Relaxed structures from a DFT study of the aqueous equilibrium [Ge(OH)4] + C2H5NO2 ⇌ [Ge(C2H4NO2)(OH)3] + H2O; ligand, in any protonation state: acetohydroxamate

They can include metastable forms and fragments. Learned potentials proposed many of the starting structures.

A dissolved species (2 C, 1 Ge, 7 H, 1 N and 5 O atoms, singlet), relaxed in B3LYP-D4 in a continuum of water:
16
pbc="F F F"
Ge -1.198 -1.132 -0.07
C 2.062 1.618 -0.246
C 0.824 0.82 -0.046
O 0.617 -0.29 -0.64
N -0.121 1.236 0.772
O -1.243 0.468 0.917
H 2.051 2.536 0.355
H 2.93 1.001 0.03
H 2.151 1.872 -1.313
O -2.848 -1.598 0.507
O -0.286 -2.514 0.616
O -1.678 -1.144 -1.792
H -0.104 2.098 1.317
H -2.868 -1.742 1.465
H 0.669 -2.405 0.484
H -0.958 -0.824 -2.358

A dissolved species (2 C, 1 Ge, 9 H, 1 N and 6 O atoms, singlet), relaxed in B3LYP-D4 in a continuum of water:
19
pbc="F F F"
Ge 0.537 0.1 1.333
C -0.129 -0.705 -2.761
C -0.101 -0.592 -1.279
O 0.671 0.232 -0.674
N -0.875 -1.338 -0.524
O -0.821 -1.178 0.826
H -0.396 0.273 -3.188
H 0.878 -0.969 -3.117
H -0.851 -1.464 -3.091
O -1.278 1.587 0.978
O -0.089 0.099 3.039
O 1.831 -1.168 1.495
O 1.476 1.657 1.438
H -1.549 -2.021 -0.871
H -0.792 0.757 3.141
H 2.68 -0.756 1.718
H 1.842 1.9 0.574
H -1.002 2.367 0.469
H -2.033 1.218 0.492

A dissolved species (2 C, 1 Ge, 7 H, 1 N and 5 O atoms, singlet), relaxed in B3LYP-D4 in a continuum of water:
16
pbc="F F F"
Ge 0.166 -1.588 0.1
C -0.491 2.621 -0.061
C -0.055 1.201 -0.102
O -0.783 0.243 0.321
N 1.125 0.871 -0.587
O 1.475 -0.448 -0.608
H 0.278 3.291 -0.467
H -1.42 2.722 -0.643
H -0.711 2.894 0.983
O -1.218 -2.132 -0.902
O 1.292 -2.959 -0.269
O 0.058 -1.817 1.874
H 1.819 1.516 -0.965
H -1.941 -1.485 -0.887
H 0.878 -3.813 -0.076
H -0.47 -1.116 2.289

A dissolved species (2 C, 1 Ge, 7 H, 1 N and 5 O atoms, singlet), relaxed in B3LYP-D4 in a continuum of water:
16
pbc="F F F"
Ge 0.642 -0.138 -1.294
C -1.496 0.873 2.212
C -0.719 0.289 1.089
O -0.483 0.93 0.01
N -0.235 -0.934 1.16
O 0.462 -1.411 0.085
H -1.585 0.166 3.048
H -0.993 1.791 2.551
H -2.497 1.147 1.846
O 1.889 1.134 -1.07
O -0.676 0.159 -2.47
O 1.542 -1.347 -2.322
H -0.331 -1.574 1.948
H 2.309 -1.725 -1.864
H 2.662 0.941 -1.625
H -0.49 -0.302 -3.305

A dissolved species with 12 outer waters (2 C, 1 Ge, 31 H, 1 N and 17 O atoms, singlet), relaxed in B3LYP-D4 in a continuum of water:
52
pbc="F F F"
Ge 0.629 0.386 0.062
C 2.249 3.617 -2.202
C 1.57 2.661 -1.285
O 1.869 1.421 -1.244
N 0.623 3.073 -0.473
O 0.035 2.137 0.333
H 1.846 4.632 -2.092
H 3.327 3.619 -1.982
H 2.114 3.273 -3.239
O -0.603 -0.085 1.308
O 2.1 -0.24 0.874
O 0.012 -0.59 -1.307
H 0.181 4.019 -0.407
H -0.801 -1.06 1.265
H 2.816 -0.425 0.217
H 0.697 -0.733 -2.011
O -2.969 3.896 1
H -2.947 2.91 0.924
H -3.845 4.153 0.674
O -0.915 5.315 -0.117
H -0.602 5.925 0.569
H -1.676 4.83 0.295
O -2.633 0.098 -1.796
H -1.688 -0.169 -1.721
H -2.821 0.522 -0.928
O 3.688 -3.609 0.279
H 3.261 -3.282 1.107
H 4.513 -4.029 0.566
O -1.219 -2.711 1.176
H -2.202 -2.768 1.219
H -0.873 -3.113 2.005
O -4.106 -2.177 -1.608
H -3.582 -1.338 -1.72
H -4.986 -1.975 -1.959
O 2.019 -1.208 -3.062
H 2.238 -0.496 -3.681
H 2.749 -1.2 -2.398
O 0.126 -3.669 3.403
H -0.147 -3.221 4.218
H 0.951 -3.204 3.12
O -3.986 -2.753 1.058
H -4.097 -2.521 0.101
H -4.369 -2.007 1.543
O 3.859 -1.214 -0.997
H 4.774 -0.921 -1.125
H 3.914 -2.116 -0.584
O 2.378 -2.433 2.424
H 2.999 -2.179 3.124
H 2.198 -1.595 1.919
O -2.937 1.147 0.793
H -2.089 0.695 1.063
H -3.64 0.71 1.298
